Relaxed structures: Sr4As2ClBr

In Sr4As2ClBr, every Sr atom was replaced by Ca, Ba or Pb. Each began in the structure of Sr4As2ClBr, and the atoms and the lattice relaxed within its symmetry.

Sr4As2ClBr (P2/m), relaxed in vdW-DF3-opt1 (Quantum ESPRESSO):
{"group": "P2/m", "cell": {"a": 7.576, "b": 4.48, "c": 7.759, "beta": 109.96}, "sites": [["As", "1a", 0, 0, 0], ["As", "1f", 0, 0.5, 0.5], ["Br", "1e", 0.5, 0.5, 0], ["Cl", "1g", 0.5, 0, 0.5], ["Sr", "2m", 0.2208, 0, 0.738], ["Sr", "2n", 0.2226, 0.5, 0.2431]]}

Sr4As2ClBr (P2/m), relaxed in r2SCAN+rVV10+SOC (our DFT code):
{"group": "P2/m", "cell": {"a": 7.63, "b": 4.513, "c": 7.816, "beta": 109.96}, "sites": [["As", "1a", 0, 0, 0], ["As", "1f", 0, 0.5, 0.5], ["Br", "1e", 0.5, 0.5, 0], ["Cl", "1g", 0.5, 0, 0.5], ["Sr", "2m", 0.2194, 0, 0.7377], ["Sr", "2n", 0.2211, 0.5, 0.2425]]}

Sr4As2ClBr (P2/m), relaxed in HSE12s (our DFT code):
{"group": "P2/m", "cell": {"a": 7.743, "b": 4.537, "c": 7.859, "beta": 109.77}, "sites": [["As", "1a", 0, 0, 0], ["As", "1f", 0, 0.5, 0.5], ["Br", "1e", 0.5, 0.5, 0], ["Cl", "1g", 0.5, 0, 0.5], ["Sr", "2m", 0.2158, 0, 0.7367], ["Sr", "2n", 0.2174, 0.5, 0.241]]}

Ca4As2ClBr (P2/m), relaxed in PBEsol (our DFT code):
{"group": "P2/m", "cell": {"a": 7.243, "b": 4.243, "c": 7.347, "beta": 109.75}, "sites": [["As", "1a", 0, 0, 0], ["As", "1f", 0, 0.5, 0.5], ["Br", "1e", 0.5, 0.5, 0], ["Ca", "2m", 0.2147, 0, 0.7361], ["Ca", "2n", 0.2165, 0.5, 0.2408], ["Cl", "1g", 0.5, 0, 0.5]]}

Ca4As2ClBr (P2/m), relaxed in r2SCAN+rVV10+SOC (our DFT code):
{"group": "P2/m", "cell": {"a": 7.273, "b": 4.27, "c": 7.395, "beta": 109.81}, "sites": [["As", "1a", 0, 0, 0], ["As", "1f", 0, 0.5, 0.5], ["Br", "1e", 0.5, 0.5, 0], ["Ca", "2m", 0.2143, 0, 0.7361], ["Ca", "2n", 0.2162, 0.5, 0.2407], ["Cl", "1g", 0.5, 0, 0.5]]}

Ca4As2ClBr (P2/m), relaxed in HSE06 (our DFT code):
{"group": "P2/m", "cell": {"a": 7.382, "b": 4.307, "c": 7.459, "beta": 109.68}, "sites": [["As", "1a", 0, 0, 0], ["As", "1f", 0, 0.5, 0.5], ["Br", "1e", 0.5, 0.5, 0], ["Ca", "2m", 0.2105, 0, 0.7351], ["Ca", "2n", 0.2122, 0.5, 0.2392], ["Cl", "1g", 0.5, 0, 0.5]]}

Ca4As2ClBr (P2/m), relaxed in HSE12s (our DFT code):
{"group": "P2/m", "cell": {"a": 7.37, "b": 4.311, "c": 7.466, "beta": 109.74}, "sites": [["As", "1a", 0, 0, 0], ["As", "1f", 0, 0.5, 0.5], ["Br", "1e", 0.5, 0.5, 0], ["Ca", "2m", 0.2107, 0, 0.7351], ["Ca", "2n", 0.2124, 0.5, 0.2393], ["Cl", "1g", 0.5, 0, 0.5]]}

Ba4As2ClBr (P2/m), relaxed in PBEsol (our DFT code):
{"group": "P2/m", "cell": {"a": 8.053, "b": 4.693, "c": 8.129, "beta": 109.65}, "sites": [["As", "1a", 0, 0, 0], ["As", "1f", 0, 0.5, 0.5], ["Ba", "2m", 0.2249, 0, 0.7392], ["Ba", "2n", 0.2265, 0.5, 0.2445], ["Br", "1e", 0.5, 0.5, 0], ["Cl", "1g", 0.5, 0, 0.5]]}

Ba4As2ClBr (P2/m), relaxed in r2SCAN+rVV10+SOC (our DFT code):
{"group": "P2/m", "cell": {"a": 8.074, "b": 4.744, "c": 8.217, "beta": 109.81}, "sites": [["As", "1a", 0, 0, 0], ["As", "1f", 0, 0.5, 0.5], ["Ba", "2m", 0.225, 0, 0.7391], ["Ba", "2n", 0.2266, 0.5, 0.2445], ["Br", "1e", 0.5, 0.5, 0], ["Cl", "1g", 0.5, 0, 0.5]]}

Ba4As2ClBr (P2/m), relaxed in HSE06 (our DFT code):
{"group": "P2/m", "cell": {"a": 8.241, "b": 4.761, "c": 8.247, "beta": 109.48}, "sites": [["As", "1a", 0, 0, 0], ["As", "1f", 0, 0.5, 0.5], ["Ba", "2m", 0.22, 0, 0.738], ["Ba", "2n", 0.2215, 0.5, 0.2425], ["Br", "1e", 0.5, 0.5, 0], ["Cl", "1g", 0.5, 0, 0.5]]}

Ba4As2ClBr (P2/m), relaxed in HSE12s (our DFT code):
{"group": "P2/m", "cell": {"a": 8.219, "b": 4.761, "c": 8.247, "beta": 109.54}, "sites": [["As", "1a", 0, 0, 0], ["As", "1f", 0, 0.5, 0.5], ["Ba", "2m", 0.2208, 0, 0.7382], ["Ba", "2n", 0.2223, 0.5, 0.2428], ["Br", "1e", 0.5, 0.5, 0], ["Cl", "1g", 0.5, 0, 0.5]]}

Pb4As2ClBr (P2/m), relaxed in PBEsol (our DFT code):
{"group": "P2/m", "cell": {"a": 7.465, "b": 4.317, "c": 7.62, "beta": 109.1}, "sites": [["As", "1a", 0, 0, 0], ["As", "1e", 0.5, 0.5, 0], ["Br", "1f", 0, 0.5, 0.5], ["Cl", "1g", 0.5, 0, 0.5], ["Pb", "2m", 0.264, 0, 0.7832], ["Pb", "2n", 0.2424, 0.5, 0.2191]]}

Pb4As2ClBr (P2/m), relaxed in vdW-DF3-opt1 (Quantum ESPRESSO):
{"group": "P2/m", "cell": {"a": 7.499, "b": 4.333, "c": 7.635, "beta": 109.12}, "sites": [["As", "1a", 0, 0, 0], ["As", "1e", 0.5, 0.5, 0], ["Br", "1f", 0, 0.5, 0.5], ["Cl", "1g", 0.5, 0, 0.5], ["Pb", "2m", 0.2639, 0, 0.7825], ["Pb", "2n", 0.2428, 0.5, 0.22]]}

Pb4As2ClBr (P2/m), relaxed in r2SCAN+rVV10+SOC (our DFT code):
{"group": "P2/m", "cell": {"a": 7.48, "b": 4.328, "c": 7.688, "beta": 108.99}, "sites": [["As", "1a", 0, 0, 0], ["As", "1e", 0.5, 0.5, 0], ["Br", "1f", 0, 0.5, 0.5], ["Cl", "1g", 0.5, 0, 0.5], ["Pb", "2m", 0.2642, 0, 0.7853], ["Pb", "2n", 0.2417, 0.5, 0.2173]]}

Pb4As2ClBr (P2/m), relaxed in HSE06 (our DFT code):
{"group": "P2/m", "cell": {"a": 7.54, "b": 4.352, "c": 7.795, "beta": 108.81}, "sites": [["As", "1a", 0, 0, 0], ["As", "1e", 0.5, 0.5, 0], ["Br", "1f", 0, 0.5, 0.5], ["Cl", "1g", 0.5, 0, 0.5], ["Pb", "2m", 0.2645, 0, 0.7869], ["Pb", "2n", 0.2411, 0.5, 0.2156]]}

Pb4As2ClBr (P2/m), relaxed in HSE12s (our DFT code):
{"group": "P2/m", "cell": {"a": 7.533, "b": 4.347, "c": 7.78, "beta": 108.83}, "sites": [["As", "1a", 0, 0, 0], ["As", "1e", 0.5, 0.5, 0], ["Br", "1f", 0, 0.5, 0.5], ["Cl", "1g", 0.5, 0, 0.5], ["Pb", "2m", 0.2644, 0, 0.7866], ["Pb", "2n", 0.2413, 0.5, 0.2159]]}

Ba4As2ClBr (P2/m), held on the lattice of Sr4As2ClBr, relaxed in r2SCAN (our DFT code):
{"group": "P2/m", "cell": {"a": 7.718, "b": 4.534, "c": 7.853, "beta": 109.82}, "sites": [["As", "1a", 0, 0, 0], ["As", "1f", 0, 0.5, 0.5], ["Ba", "2m", 0.2334, 0, 0.7412], ["Ba", "2n", 0.2356, 0.5, 0.2484], ["Br", "1e", 0.5, 0.5, 0], ["Cl", "1g", 0.5, 0, 0.5]]}

Ba4As2ClBr (P2/m), held on the lattice of Sr4As2ClBr, relaxed in PBEsol (our DFT code):
{"group": "P2/m", "cell": {"a": 7.606, "b": 4.478, "c": 7.756, "beta": 109.86}, "sites": [["As", "1a", 0, 0, 0], ["As", "1f", 0, 0.5, 0.5], ["Ba", "2m", 0.236, 0, 0.7418], ["Ba", "2n", 0.2382, 0.5, 0.2494], ["Br", "1e", 0.5, 0.5, 0], ["Cl", "1g", 0.5, 0, 0.5]]}

Ba4As2ClBr (P2/m), held on the lattice of Sr4As2ClBr, relaxed in r2SCAN+rVV10+SOC (our DFT code):
{"group": "P2/m", "cell": {"a": 7.63, "b": 4.513, "c": 7.816, "beta": 109.96}, "sites": [["As", "1a", 0, 0, 0], ["As", "1f", 0, 0.5, 0.5], ["Ba", "2m", 0.2355, 0, 0.7417], ["Ba", "2n", 0.2378, 0.5, 0.2493], ["Br", "1e", 0.5, 0.5, 0], ["Cl", "1g", 0.5, 0, 0.5]]}

Ba4As2ClBr (P2/m), held on the lattice of Sr4As2ClBr, relaxed in HSE06 (our DFT code):
{"group": "P2/m", "cell": {"a": 7.764, "b": 4.538, "c": 7.86, "beta": 109.72}, "sites": [["As", "1a", 0, 0, 0], ["As", "1f", 0, 0.5, 0.5], ["Ba", "2m", 0.2316, 0, 0.7408], ["Ba", "2n", 0.2336, 0.5, 0.2475], ["Br", "1e", 0.5, 0.5, 0], ["Cl", "1g", 0.5, 0, 0.5]]}

Ba4As2ClBr (P2/m), held on the lattice of Sr4As2ClBr, relaxed in HSE12s (our DFT code):
{"group": "P2/m", "cell": {"a": 7.743, "b": 4.537, "c": 7.859, "beta": 109.77}, "sites": [["As", "1a", 0, 0, 0], ["As", "1f", 0, 0.5, 0.5], ["Ba", "2m", 0.2324, 0, 0.741], ["Ba", "2n", 0.2344, 0.5, 0.2478], ["Br", "1e", 0.5, 0.5, 0], ["Cl", "1g", 0.5, 0, 0.5]]}
